Relaxed point defects in Sr2AsClO4 (Pbcm)

Each is one defect in a periodic cell, named by the atoms that it adds and removes. Nearby atoms may have rearranged, and its site needn't be the most stable one. Unless it was free, the lattice is the bulk crystal's, which may come from another functional.

One interstitial Sr atom (As8Cl8O32Sr17, charge +1, atomic moments summing to 0.6 μB), loosely relaxed in r2SCAN:
65
Lattice="6.5701 -7.4843 0 -6.5701 -7.4843 0 0 0 -11.4947" pbc="T T T"
As -0.881 -9.291 -11.476
As 0.801 -5.69 -11.436
O 1.777 -11.744 -11.214
O -2.012 -8.026 -11.171
O 4.634 -8.043 -11.213
O 1.76 -4.316 -11.158
O -0.223 -13.236 -10.177
O 0.123 -1.98 -10.171
O 0.142 -9.296 -10.056
O -0.116 -5.956 -9.997
Cl -3.48 -5.747 -8.654
Cl 3.538 -5.629 -8.668
Sr 0.729 -11.409 -8.646
Cl -3.516 -9.776 -8.639
Cl 3.296 -9.686 -8.636
Sr -1.611 -7.767 -8.648
Sr 5.755 -7.662 -8.647
Sr 0.653 -3.869 -8.644
Sr 1.459 -7.554 -8.54
O -0.2 -5.894 -7.257
O 0.127 -9.317 -7.208
O -0.223 -13.235 -7.118
O 0.126 -1.978 -7.115
O 1.787 -11.747 -6.089
O -2.015 -8.029 -6.115
O 4.632 -8.049 -6.062
O 1.77 -4.319 -6.14
O 1.889 -7.023 -5.87
As 0.798 -5.689 -5.855
As 0.791 -13.082 -5.755
As -0.88 -9.279 -5.782
Sr -4.172 -9.4 -5.697
Sr -2.526 -5.622 -5.7
Sr 4.097 -5.603 -5.709
As -0.881 -1.855 -5.743
O -1.851 -10.656 -5.486
Sr 2.463 -9.472 -5.537
O -4.749 -6.915 -5.447
O -1.846 -3.226 -5.42
O -0.223 -12.941 -4.389
O 0.149 -9.154 -4.401
O -0.184 -5.628 -4.444
O 0.146 -1.717 -4.386
Sr -0.942 -10.974 -2.895
Cl -3.216 -8.863 -2.89
Cl 3.438 -8.756 -2.886
Sr -5.718 -7.25 -2.9
Cl 3.056 -5.11 -2.92
Cl -3.429 -5.029 -2.903
Sr -0.827 -3.571 -2.895
Sr 0.837 -7.289 -2.844
O -0.23 -12.943 -1.413
O 0.14 -9.183 -1.371
O 0.137 -1.717 -1.405
O -0.231 -5.587 -1.307
O -4.753 -6.912 -0.367
O -1.86 -3.218 -0.357
O -1.862 -10.665 -0.271
Sr 2.454 -9.452 -0.206
O 1.885 -6.995 -0.153
Sr -4.174 -9.396 -0.087
Sr -2.545 -5.618 -0.103
Sr 4.092 -5.611 -0.118
As 0.785 -13.084 -0.048
As -0.888 -1.853 -0.046

One interstitial As atom (As9Cl8O32Sr16, charge +5), loosely relaxed in r2SCAN:
65
Lattice="6.5701 -7.4843 0 -6.5701 -7.4843 0 0 0 -11.4947" pbc="T T T"
As -0.86 -9.418 -11.467
Sr 4.272 -5.561 -11.459
As 1.165 -13.154 -11.422
Sr -4.147 -9.465 -11.4
As 0.497 -5.52 -11.386
As -0.874 -1.803 -11.343
O 2.523 -11.908 -11.179
O -1.852 -8.094 -11.083
O 4.595 -8.052 -11.019
O 1.6 -4.321 -11.039
O 1.052 -6.987 -10.827
As -2.523 -4.411 -10.254
O 0.199 -9.74 -10.173
O -0.958 -5.252 -10.22
O 0.22 -13.229 -10.037
O 0.171 -1.987 -10.041
Cl -3.287 -6.047 -8.916
Cl 3.822 -10.406 -8.689
Sr -0.659 -7.619 -8.729
Cl -3.104 -9.615 -8.581
Cl 3.592 -5.68 -8.625
Sr 5.823 -7.638 -8.505
Sr 1.085 -3.857 -8.435
Sr -0.368 -11.336 -8.305
O -0.135 -5.704 -7.188
O 0.199 -9.273 -7.075
O 0.201 -1.991 -7.083
O -0.262 -13.355 -6.954
O 4.558 -8.129 -6.253
O 1.765 -11.755 -6.161
O -1.927 -7.941 -5.959
O 1.849 -4.28 -5.995
Sr -2.499 -5.558 -5.812
As 0.811 -5.603 -5.763
As -0.902 -1.85 -5.789
As 0.83 -13.079 -5.682
Sr -4.125 -9.31 -5.694
As -0.858 -9.224 -5.726
O -1.767 -10.659 -5.596
Sr 2.394 -9.428 -5.627
Sr 4.081 -5.673 -5.588
O -4.693 -6.887 -5.356
O 1.831 -6.928 -5.442
O -1.867 -3.201 -5.448
O -0.235 -5.501 -4.41
O 0.044 -1.609 -4.395
O -0.183 -12.917 -4.31
O 0.12 -9.134 -4.33
Sr 1.048 -7.228 -3.045
Cl -3.561 -4.834 -3.043
Sr -0.89 -3.475 -3.014
Sr -0.833 -10.978 -2.905
Sr -5.882 -7.261 -2.893
Cl -3.46 -9.127 -2.819
Cl 3.434 -8.832 -2.715
Cl 3.266 -5.275 -2.66
Sr -2.301 -6.869 -1.633
O 0.084 -9.067 -1.36
O -0.199 -5.54 -1.422
O -0.018 -1.78 -1.283
O 0.155 -12.691 -1.188
O -4.533 -7.013 -0.44
O -1.907 -10.699 -0.328
Sr 2.285 -9.168 -0.009
O -1.965 -3.242 -0.018

One interstitial As atom (As9Cl8O32Sr16, charge +3), loosely relaxed in r2SCAN:
65
Lattice="6.5701 -7.4843 0 -6.5701 -7.4843 0 0 0 -11.4947" pbc="T T T"
As -0.919 -9.392 -11.436
As 0.757 -5.685 -11.434
O 4.614 -8.038 -11.194
O 1.797 -11.764 -11.11
O 1.709 -4.314 -11.137
O -2.045 -8.07 -10.914
O -0.238 -13.253 -10.162
O 0.141 -1.947 -10.18
O 0.01 -9.409 -10.013
O -0.216 -5.928 -10.033
As -1.823 -7.947 -9.05
Cl -3.46 -6.442 -8.793
Cl -3.065 -9.779 -8.678
Cl 3.178 -9.66 -8.655
Cl 3.381 -5.656 -8.664
Sr 0.684 -3.838 -8.656
Sr 0.738 -11.442 -8.603
Sr 5.645 -7.673 -8.636
Sr 1.143 -7.528 -8.385
O -0.173 -5.667 -7.168
O -0.167 -13.289 -7.13
O 0.246 -9.473 -7.1
O 0.185 -1.955 -7.127
O 1.927 -11.841 -6.249
O -1.913 -8.038 -6.192
O 4.651 -8.054 -6.093
O 1.888 -4.245 -6.061
As 0.88 -13.106 -5.796
As -0.846 -9.299 -5.8
O 1.838 -6.963 -5.801
As 0.858 -5.559 -5.804
As -0.842 -1.839 -5.765
Sr -2.414 -5.648 -5.734
Sr 4.148 -5.615 -5.712
Sr 2.487 -9.5 -5.563
Sr -4.122 -9.356 -5.614
O -1.836 -10.644 -5.486
O -4.68 -6.932 -5.437
O -1.799 -3.211 -5.45
O -0.116 -12.867 -4.433
O 0.124 -9.122 -4.401
O -0.105 -5.509 -4.404
O 0.157 -1.67 -4.393
Sr -0.937 -10.973 -2.954
Cl 3.371 -8.79 -2.86
Sr 0.852 -7.251 -2.877
Sr -5.724 -7.188 -2.912
Cl 3.096 -5.081 -2.903
Cl -3.434 -4.993 -2.943
Sr -0.855 -3.515 -2.921
Cl -3.127 -8.735 -2.821
O -0.215 -12.864 -1.38
O 0.092 -1.676 -1.411
O 0.041 -9.121 -1.286
O -0.253 -5.574 -1.307
O -4.754 -6.898 -0.375
O -1.98 -10.641 -0.258
O -1.867 -3.201 -0.318
Sr -4.288 -9.423 -0.188
O 1.819 -6.991 -0.164
Sr -2.554 -5.559 -0.194
Sr 2.462 -9.424 -0.143
Sr 4.06 -5.651 -0.116
As 0.784 -13.078 -0.017
As -0.901 -1.832 -0.034

One interstitial As atom (As9Cl8O32Sr16, charge +4, atomic moments summing to 0.9 μB), loosely relaxed in r2SCAN:
65
Lattice="6.5701 -7.4843 0 -6.5701 -7.4843 0 0 0 -11.4947" pbc="T T T"
As -0.845 -9.422 -11.48
Sr 4.165 -5.568 -11.458
As 1.074 -13.12 -11.427
Sr -4.135 -9.452 -11.415
As 0.59 -5.507 -11.376
As -0.866 -1.826 -11.379
O 2.379 -11.89 -11.235
O -1.819 -8.083 -11.093
O 4.636 -8.042 -11.068
O 1.745 -4.325 -11.08
O 1.271 -6.998 -11.037
As -2.542 -4.447 -10.274
O 0.188 -9.714 -10.16
O -0.691 -5.254 -10.141
O 0.169 -2.016 -10.064
O 0.115 -13.197 -10.048
Cl 3.636 -10.294 -8.742
Sr -0.711 -7.61 -8.722
Cl -3.362 -6.147 -8.727
Cl -3.073 -9.709 -8.594
Cl 3.553 -5.747 -8.592
Sr 5.804 -7.661 -8.536
Sr 1.058 -3.891 -8.459
Sr -0.291 -11.35 -8.314
O -0.129 -5.732 -7.159
O 0.202 -9.276 -7.074
O 0.204 -2.001 -7.098
O -0.271 -13.379 -6.961
O 1.727 -11.755 -6.153
O 4.586 -8.125 -6.216
O -1.92 -7.957 -5.969
O 1.845 -4.289 -5.985
Sr -2.503 -5.575 -5.815
As -0.884 -1.865 -5.792
As 0.817 -13.099 -5.685
Sr -4.111 -9.324 -5.695
As -0.847 -9.234 -5.72
As 0.816 -5.619 -5.739
O -1.765 -10.662 -5.567
Sr 2.408 -9.431 -5.632
Sr 4.077 -5.682 -5.585
O -1.855 -3.212 -5.451
O -4.697 -6.898 -5.357
O 1.836 -6.938 -5.403
O -0.237 -5.509 -4.394
O 0.084 -1.647 -4.404
O -0.198 -12.946 -4.313
O 0.14 -9.147 -4.331
Cl -3.609 -4.773 -3.089
Sr 1.003 -7.238 -2.984
Sr -0.882 -3.487 -3.011
Sr -0.842 -10.991 -2.899
Sr -5.889 -7.277 -2.876
Cl -3.326 -8.925 -2.812
Cl 3.472 -8.763 -2.741
Cl 3.2 -5.176 -2.7
O 0.127 -9.136 -1.361
Sr -2.397 -6.63 -1.42
O -0.185 -5.491 -1.39
O 0.023 -1.804 -1.306
O 0.057 -12.751 -1.226
O -4.634 -7.015 -0.393
O -1.906 -10.694 -0.335
O -1.966 -3.232 -0.072
Sr 2.316 -9.209 -0.014

One interstitial As atom (As9Cl8O32Sr16, charge +2, atomic moments summing to 0.6 μB), loosely relaxed in r2SCAN:
65
Lattice="6.5701 -7.4843 0 -6.5701 -7.4843 0 0 0 -11.4947" pbc="T T T"
As -0.911 -9.351 -11.383
O 1.826 -11.759 -11.206
O 4.642 -8.028 -11.191
O 1.817 -4.285 -11.21
O -2.091 -8.108 -10.838
O -0.184 -13.256 -10.153
O 0.148 -1.971 -10.177
O 0.188 -9.458 -10.108
O -0.133 -5.855 -10.136
As -2.33 -7.993 -8.894
Cl 3.242 -5.922 -8.662
Cl -3.05 -5.543 -8.726
Sr 0.725 -3.879 -8.669
Sr 0.821 -11.462 -8.621
Cl -2.977 -10.234 -8.649
Cl 3.122 -9.523 -8.632
Sr 5.641 -7.675 -8.639
Sr 0.821 -7.582 -8.489
O -0.177 -13.268 -7.132
O 0.221 -9.525 -7.07
O -0.166 -5.685 -7.144
O 0.178 -1.979 -7.135
O 1.888 -11.811 -6.151
O -1.963 -8.074 -6.201
O 4.669 -8.045 -6.094
O 1.89 -4.266 -6.052
As 0.853 -13.104 -5.78
As -0.881 -9.33 -5.79
As 0.854 -5.572 -5.78
As -0.848 -1.848 -5.773
O 1.825 -6.968 -5.67
Sr -2.428 -5.638 -5.742
Sr 4.128 -5.618 -5.732
Sr 2.459 -9.453 -5.606
Sr -4.142 -9.388 -5.633
O -4.705 -6.944 -5.471
O -1.828 -3.201 -5.463
O -1.865 -10.665 -5.435
O -0.151 -12.907 -4.415
O 0.08 -9.111 -4.393
O -0.137 -5.482 -4.401
O 0.15 -1.688 -4.399
Sr -0.928 -10.96 -2.903
Cl 3.336 -8.869 -2.878
Cl -3.19 -8.809 -2.85
Sr -5.71 -7.211 -2.91
Sr 0.862 -7.24 -2.893
Cl -3.391 -5.093 -2.932
Cl 3.165 -5.127 -2.909
Sr -0.892 -3.511 -2.919
O -0.199 -12.917 -1.382
O -0.198 -5.488 -1.373
O 0.106 -1.68 -1.41
O -0.043 -9.007 -1.293
O -4.714 -6.919 -0.338
O 1.875 -6.944 -0.306
O -1.873 -3.185 -0.329
O -1.921 -10.643 -0.249
Sr -4.244 -9.421 -0.172
Sr 2.441 -9.394 -0.128
Sr -2.477 -5.575 -0.148
Sr 4.102 -5.625 -0.076
As 0.821 -13.091 -0.026
As 0.836 -5.631 -0.025
As -0.89 -1.835 -0.035

O in place of one Sr atom (As8Cl8O33Sr15, charge -2), loosely relaxed in r2SCAN:
64
Lattice="6.5701 -7.4843 0 -6.5701 -7.4843 0 0 0 -11.4947" pbc="T T T"
Sr -2.502 -5.621 -11.468
As 0.846 -5.643 -11.493
Sr 4.141 -5.617 -11.473
As -0.883 -1.881 -11.475
O 1.899 -11.773 -11.401
O -1.993 -8.027 -11.264
Sr 2.364 -9.397 -11.163
O 1.859 -4.319 -11.156
O 4.664 -8.07 -11.102
O -0.216 -13.266 -10.22
O 0.079 -9.373 -10.187
O -0.172 -5.793 -10.131
O 0.191 -2.036 -10.15
Cl 4.153 -10.109 -8.623
Cl -3.323 -9.752 -8.622
O 2.552 -9.558 -8.62
Sr -0.942 -7.761 -8.621
Sr 5.913 -7.552 -8.621
Cl -3.335 -6.08 -8.621
Cl 3.242 -6.102 -8.621
Sr 0.92 -4.005 -8.62
O 0.08 -9.374 -7.057
O -0.171 -5.794 -7.11
O 0.191 -2.036 -7.093
O -0.214 -13.269 -7.022
Sr 2.364 -9.398 -6.077
O 4.663 -8.07 -6.144
O 1.86 -4.319 -6.086
O -1.994 -8.028 -5.98
O 1.9 -11.774 -5.839
Sr -2.502 -5.622 -5.773
Sr 4.142 -5.617 -5.77
As -0.883 -1.881 -5.768
As 0.83 -13.066 -5.722
Sr -4.163 -9.353 -5.734
As -0.917 -9.318 -5.705
As 0.847 -5.643 -5.748
O -1.864 -3.225 -5.457
O -1.909 -10.67 -5.396
O 1.871 -6.958 -5.438
O -4.754 -6.946 -5.415
O -0.15 -5.472 -4.38
O 0.097 -1.71 -4.381
O -0.195 -12.956 -4.345
O 0.081 -9.168 -4.334
Sr -0.896 -11.018 -2.875
Cl -3.398 -9.109 -2.874
Cl 3.278 -9.075 -2.875
Sr -5.707 -7.254 -2.873
Sr 0.947 -7.321 -2.874
Cl -3.199 -5.421 -2.872
Cl 3.254 -5.282 -2.873
Sr -0.958 -3.531 -2.874
O -0.195 -12.954 -1.402
O 0.083 -9.169 -1.414
O -0.151 -5.472 -1.367
O 0.099 -1.711 -1.366
O -1.909 -10.669 -0.353
O 1.871 -6.958 -0.308
O -4.755 -6.944 -0.329
O -1.863 -3.225 -0.293
As 0.829 -13.064 -0.024
Sr -4.162 -9.353 -0.014
As -0.917 -9.318 -0.045

O in place of one Sr atom (As8Cl8O33Sr15, charge -4), loosely relaxed in r2SCAN:
64
Lattice="6.5701 -7.4843 0 -6.5701 -7.4843 0 0 0 -11.4947" pbc="T T T"
As 0.852 -13.095 -11.474
Sr -4.186 -9.33 -11.468
Sr 4.124 -5.634 -11.472
O -1.987 -8.052 -11.387
Sr -2.473 -5.63 -11.37
O 1.839 -4.301 -11.251
O 1.916 -11.817 -11.238
O 4.59 -8.11 -11.071
Sr 2.345 -9.383 -10.667
O -0.075 -9.658 -10.26
O -0.221 -13.406 -10.22
O -0.162 -5.772 -10.169
O 0.19 -1.961 -10.194
Cl -3.443 -9.773 -8.617
O 1.933 -8.434 -8.617
Sr -0.347 -7.854 -8.632
Sr 5.659 -7.671 -8.623
Cl -3.224 -6.417 -8.627
Cl 3.44 -5.676 -8.627
Sr 0.709 -3.92 -8.62
Cl -2.296 -3.148 -8.621
O -0.171 -5.782 -7.076
O 0.191 -1.954 -7.058
O -0.233 -13.388 -7.035
O -0.092 -9.622 -6.975
Sr 2.332 -9.366 -6.557
O 4.593 -8.108 -6.177
O 1.903 -11.806 -6.009
O 1.828 -4.301 -6.009
Sr -2.484 -5.624 -5.885
As 0.84 -13.086 -5.779
Sr -4.195 -9.331 -5.769
O -2.014 -8.043 -5.809
Sr 4.117 -5.628 -5.777
As -0.909 -1.869 -5.75
As 0.842 -5.65 -5.713
As -1.002 -9.385 -5.602
O 1.865 -6.978 -5.448
O -4.73 -6.932 -5.394
O -1.784 -3.271 -5.423
O -2.038 -10.704 -5.265
O -0.172 -12.925 -4.389
O 0.064 -1.639 -4.368
O 0.028 -9.238 -4.262
O -0.146 -5.525 -4.336
Sr -0.955 -11.071 -2.874
Cl -3.518 -9.153 -2.87
Cl 3.407 -9.009 -2.903
Sr 0.992 -7.427 -2.874
Sr -5.696 -7.217 -2.88
Cl -3.224 -5.387 -2.88
Cl 3.264 -5.36 -2.874
Sr -0.951 -3.54 -2.879
O 0.029 -9.239 -1.48
O -0.162 -12.925 -1.366
O -0.147 -5.527 -1.412
O 0.06 -1.637 -1.389
O -2.035 -10.706 -0.482
O -4.715 -6.938 -0.374
O 1.866 -6.983 -0.298
O -1.795 -3.267 -0.337
As -0.988 -9.399 -0.133
As 0.85 -5.65 -0.039
As -0.91 -1.87 -0.006

O in place of one Sr atom (As8Cl8O33Sr15, charge -1, atomic moments summing to 0.8 μB), loosely relaxed in r2SCAN:
64
Lattice="6.5701 -7.4843 0 -6.5701 -7.4843 0 0 0 -11.4947" pbc="T T T"
As 0.827 -5.599 -11.492
Sr 4.129 -5.591 -11.468
As -0.896 -1.862 -11.462
O 1.904 -11.768 -11.359
Sr 2.371 -9.37 -11.395
O -1.942 -8.017 -11.219
O 1.845 -4.28 -11.152
O 4.622 -8.071 -11.077
O -0.218 -13.28 -10.213
O 0.168 -9.359 -10.189
O -0.199 -5.746 -10.133
O 0.137 -2.021 -10.112
Cl -3.29 -9.747 -8.622
O 3.203 -9.613 -8.62
Sr -0.857 -7.744 -8.62
Sr 5.836 -7.551 -8.622
Cl -3.414 -6.25 -8.62
Cl 3.137 -6.21 -8.621
Sr 0.911 -3.975 -8.622
Cl -2.888 -3.642 -8.621
O 0.171 -9.358 -7.051
O -0.197 -5.746 -7.109
O 0.137 -2.023 -7.133
O -0.213 -13.284 -7.028
O 4.624 -8.072 -6.168
O 1.848 -4.28 -6.092
O -1.941 -8.017 -6.023
O 1.906 -11.77 -5.881
Sr 2.373 -9.37 -5.845
As 0.83 -5.598 -5.751
Sr 4.132 -5.591 -5.774
As -0.895 -1.864 -5.783
As 0.83 -13.059 -5.73
Sr -4.146 -9.327 -5.741
As -0.877 -9.312 -5.727
Sr -2.495 -5.63 -5.715
O -1.891 -3.2 -5.471
O -1.883 -10.652 -5.436
O -4.74 -6.926 -5.402
O 1.847 -6.915 -5.429
O -0.191 -12.931 -4.353
O -0.172 -5.431 -4.382
O 0.092 -1.685 -4.405
O 0.107 -9.165 -4.34
Sr -0.913 -11 -2.874
Cl -3.366 -9.047 -2.874
Cl 3.265 -9.032 -2.873
Sr 0.905 -7.261 -2.874
Sr -5.71 -7.231 -2.874
Cl -3.245 -5.319 -2.873
Cl 3.243 -5.253 -2.873
Sr -0.937 -3.493 -2.874
O -0.192 -12.93 -1.394
O 0.107 -9.165 -1.407
O -0.175 -5.432 -1.365
O 0.091 -1.685 -1.346
O -1.885 -10.652 -0.312
O -4.742 -6.924 -0.343
O 1.845 -6.916 -0.318
O -1.892 -3.199 -0.277
As 0.828 -13.056 -0.016
Sr -4.148 -9.326 -0.008
As -0.877 -9.312 -0.02
Sr -2.497 -5.63 -0.03

O in place of one Sr atom (As8Cl8O33Sr15, charge -3, atomic moments summing to 0.8 μB), loosely relaxed in r2SCAN:
64
Lattice="6.5701 -7.4843 0 -6.5701 -7.4843 0 0 0 -11.4947" pbc="T T T"
As 0.842 -13.074 -11.484
Sr -4.166 -9.343 -11.47
Sr 4.125 -5.631 -11.461
Sr -2.491 -5.624 -11.401
O 1.905 -11.784 -11.289
O -1.965 -8.056 -11.307
O 1.841 -4.32 -11.207
O 4.625 -8.098 -11.079
Sr 2.367 -9.37 -10.855
O -0.227 -13.345 -10.215
O -0.011 -9.593 -10.212
O -0.188 -5.789 -10.159
O 0.211 -1.973 -10.187
Cl -3.352 -9.94 -8.621
O 1.829 -8.293 -8.621
Sr -0.67 -7.817 -8.626
Sr 5.79 -7.644 -8.623
Cl -3.325 -6.404 -8.624
Cl 3.247 -6.096 -8.625
Sr 0.682 -3.933 -8.621
Cl -2.391 -3.02 -8.622
O -0.193 -5.793 -7.086
O 0.21 -1.969 -7.06
O -0.231 -13.344 -7.032
O -0.016 -9.585 -7.033
Sr 2.362 -9.367 -6.383
O 4.623 -8.097 -6.168
O 1.901 -11.783 -5.958
O 1.836 -4.319 -6.045
O -1.973 -8.056 -5.92
As 0.839 -13.074 -5.763
Sr -4.169 -9.344 -5.771
Sr -2.495 -5.625 -5.847
Sr 4.121 -5.631 -5.785
As -0.889 -1.871 -5.751
As -0.954 -9.39 -5.66
As 0.838 -5.657 -5.733
O 1.86 -6.985 -5.457
O -4.729 -6.93 -5.409
O -1.809 -3.251 -5.434
O -1.987 -10.703 -5.313
O -0.175 -12.936 -4.375
O -0.149 -5.517 -4.356
O 0.083 -1.663 -4.366
O 0.068 -9.226 -4.314
Sr -0.921 -11.053 -2.876
Cl -3.448 -9.121 -2.874
Cl 3.352 -9.038 -2.884
Sr 0.973 -7.394 -2.876
Sr -5.69 -7.227 -2.875
Cl -3.214 -5.398 -2.876
Cl 3.268 -5.337 -2.875
Sr -0.95 -3.54 -2.877
O -0.172 -12.934 -1.376
O 0.064 -9.222 -1.438
O -0.149 -5.518 -1.395
O 0.086 -1.665 -1.385
O -1.987 -10.701 -0.438
O 1.86 -6.988 -0.293
O -4.726 -6.93 -0.345
O -1.811 -3.249 -0.32
As -0.951 -9.391 -0.088
As 0.841 -5.657 -0.019
As -0.888 -1.873 -0.002

O in place of one Sr atom (As8Cl8O33Sr15, charge +1, atomic moments summing to 0.8 μB), loosely relaxed in r2SCAN:
64
Lattice="6.5701 -7.4843 0 -6.5701 -7.4843 0 0 0 -11.4947" pbc="T T T"
Sr 4.123 -5.571 -11.49
As 0.848 -5.549 -11.491
O 1.911 -11.732 -11.382
As -0.888 -1.84 -11.449
O -1.9 -7.973 -11.196
O 1.879 -4.243 -11.135
O 4.628 -8.057 -11.015
O -0.159 -13.266 -10.214
O 0.244 -9.327 -10.213
O -0.181 -5.698 -10.133
O 0.139 -2.027 -10.102
Cl -3.404 -9.225 -8.62
Sr -0.671 -7.694 -8.623
Sr 5.851 -7.551 -8.621
Cl -3.782 -6.636 -8.621
Cl 3.193 -6.115 -8.621
O -4.184 -4.869 -8.617
Cl -2.844 -3.864 -8.632
Sr 0.969 -3.935 -8.623
O -0.188 -5.697 -7.11
O 0.136 -2.026 -7.139
O -0.162 -13.275 -7.023
O 0.237 -9.33 -7.031
O 4.624 -8.056 -6.223
O 1.874 -4.242 -6.111
O -1.902 -7.974 -6.04
O 1.905 -11.733 -5.856
Sr 4.121 -5.571 -5.753
As 0.841 -5.547 -5.754
As -0.891 -1.84 -5.792
As 0.842 -13.034 -5.688
Sr -4.135 -9.32 -5.66
As -0.846 -9.275 -5.73
Sr 2.381 -9.324 -5.683
Sr -2.439 -5.591 -5.637
O -1.866 -10.612 -5.467
O -4.704 -6.878 -5.369
O 1.85 -6.868 -5.42
O -1.9 -3.153 -5.429
O -0.162 -5.366 -4.388
O 0.103 -1.627 -4.423
O -0.206 -12.907 -4.348
O 0.117 -9.135 -4.327
Sr -0.916 -10.948 -2.871
Cl -3.249 -8.85 -2.875
Cl 3.374 -8.816 -2.878
Sr -5.728 -7.212 -2.873
Sr 0.885 -7.187 -2.875
Cl -3.335 -5.13 -2.871
Cl 3.176 -5.081 -2.874
Sr -0.909 -3.432 -2.872
O -0.204 -12.908 -1.395
O 0.117 -9.13 -1.422
O -0.157 -5.367 -1.361
O 0.107 -1.627 -1.324
O -4.703 -6.878 -0.373
O -1.862 -10.61 -0.282
O 1.856 -6.869 -0.331
O -1.896 -3.151 -0.325
As 0.846 -13.031 -0.055
Sr -4.132 -9.321 -0.087
Sr 2.384 -9.321 -0.069
Sr -2.432 -5.59 -0.109
As -0.843 -9.272 -0.018

O in place of one As atom (As7Cl8O33Sr16, charge +1), loosely relaxed in r2SCAN:
64
Lattice="6.5701 -7.4843 0 -6.5701 -7.4843 0 0 0 -11.4947" pbc="T T T"
Sr 2.427 -9.318 -11.47
Sr -2.464 -5.617 -11.454
As 0.879 -5.601 -11.492
O 0.897 -12.987 -11.428
Sr -4.167 -9.361 -11.43
As -0.879 -1.872 -11.444
Sr 4.164 -5.597 -11.298
O -1.926 -8.062 -11.19
O 1.907 -4.291 -11.153
O 1.852 -11.93 -11.075
O 4.693 -8.039 -11.066
O 0.017 -13.183 -10.249
O 0.157 -9.502 -10.153
O -0.118 -5.796 -10.126
O 0.164 -2.072 -10.104
Sr 0.989 -11.434 -8.639
Cl -3.204 -9.826 -8.618
Cl 3.362 -9.758 -8.634
Sr -0.868 -7.704 -8.614
Sr 5.774 -7.744 -8.605
Cl 3.251 -6.102 -8.589
Cl -3.244 -6.022 -8.589
Sr 0.909 -3.993 -8.571
O -0.071 -13.233 -7.164
O 0.183 -9.501 -7.114
O 0.195 -2.035 -7.075
O -0.022 -5.84 -7.03
O 1.957 -11.744 -6.118
O -1.874 -8.016 -6.105
O 4.739 -8.003 -6.1
O 1.942 -4.253 -6.019
Sr 4.232 -5.538 -5.924
As 0.932 -13.049 -5.783
As -0.848 -9.32 -5.772
Sr 2.473 -9.302 -5.759
Sr -4.117 -9.3 -5.749
Sr -2.389 -5.587 -5.737
As 0.947 -5.576 -5.653
As -0.837 -1.844 -5.727
O -1.862 -10.632 -5.4
O -4.668 -6.901 -5.416
O -1.86 -3.155 -5.4
O 2.023 -6.817 -5.186
O -0.093 -12.83 -4.445
O 0.151 -9.126 -4.406
O -0.108 -5.388 -4.329
O 0.144 -1.658 -4.348
Sr -0.917 -10.908 -2.935
Cl 3.897 -5.88 -2.948
Cl 3.142 -9.179 -2.841
Cl -3.408 -9.145 -2.817
Sr 0.806 -7.29 -2.835
Sr -5.788 -7.203 -2.85
Cl -3.256 -5.389 -2.83
Sr -0.952 -3.483 -2.842
O -1.269 -13.294 -2.001
O 0.122 -9.191 -1.366
O -0.143 -5.412 -1.346
O 0.136 -1.686 -1.308
O 1.907 -6.9 -0.383
O -1.86 -10.715 -0.341
O -1.908 -3.181 -0.286
O -4.946 -6.684 -0.222
As -0.884 -9.37 0

O in place of one As atom (As7Cl8O33Sr16, charge -1), loosely relaxed in r2SCAN:
64
Lattice="6.5701 -7.4843 0 -6.5701 -7.4843 0 0 0 -11.4947" pbc="T T T"
Sr -4.118 -9.359 -11.467
Sr 4.355 -5.615 -11.493
As -0.843 -1.891 -11.475
O 1.893 -11.991 -11.197
O 4.668 -8.102 -11.151
O -1.85 -8.012 -11.151
O 1.919 -4.28 -11.157
O 0.194 -9.515 -10.173
O -0.091 -5.782 -10.138
O 0.172 -2.048 -10.115
O -0.399 -13.209 -9.908
Sr 0.834 -11.571 -8.736
Cl 3.303 -9.83 -8.67
Cl -3.244 -9.736 -8.596
Sr -0.846 -7.71 -8.623
Sr 5.636 -7.684 -8.635
Cl 3.119 -6.097 -8.558
Cl -3.263 -6.023 -8.632
Sr 0.922 -3.963 -8.607
O -0.171 -13.285 -7.089
O 0.141 -9.539 -7.132
O -0.175 -5.757 -7.11
O 0.176 -2.008 -7.085
O 1.878 -11.787 -6.084
O -1.858 -8.029 -6.063
O 4.668 -8.046 -6.066
O 1.846 -4.281 -6.057
As -0.854 -9.365 -5.757
Sr 2.436 -9.376 -5.808
As 0.854 -13.098 -5.748
Sr -4.134 -9.332 -5.683
Sr -2.458 -5.612 -5.745
As 0.842 -5.612 -5.749
Sr 4.116 -5.611 -5.748
As -0.855 -1.856 -5.737
O -1.898 -10.662 -5.43
O -4.687 -6.92 -5.41
O 1.85 -6.94 -5.44
O -1.854 -3.195 -5.431
O -0.175 -12.914 -4.411
O 0.176 -9.211 -4.409
O -0.176 -5.471 -4.388
O 0.138 -1.679 -4.362
Sr -0.94 -11.025 -2.863
Cl 3.333 -8.965 -2.897
Sr 0.922 -7.261 -2.889
Cl -3.274 -5.188 -2.859
Cl 3.094 -5.099 -2.939
Sr -0.843 -3.519 -2.871
Cl -3.263 -8.866 -2.822
Sr -5.746 -7.135 -2.754
O -0.428 -12.991 -1.603
O 0.166 -9.174 -1.38
O -0.093 -5.453 -1.356
O 0.194 -1.715 -1.323
O -1.905 -10.611 -0.343
O 1.925 -6.948 -0.341
O -4.679 -6.73 -0.291
O -1.848 -3.218 -0.336
O 1.065 -13.099 0.001
Sr 2.454 -9.352 -0.027
As -0.847 -9.337 -0.019
Sr -2.368 -5.615 -0.002
As 0.938 -5.617 0
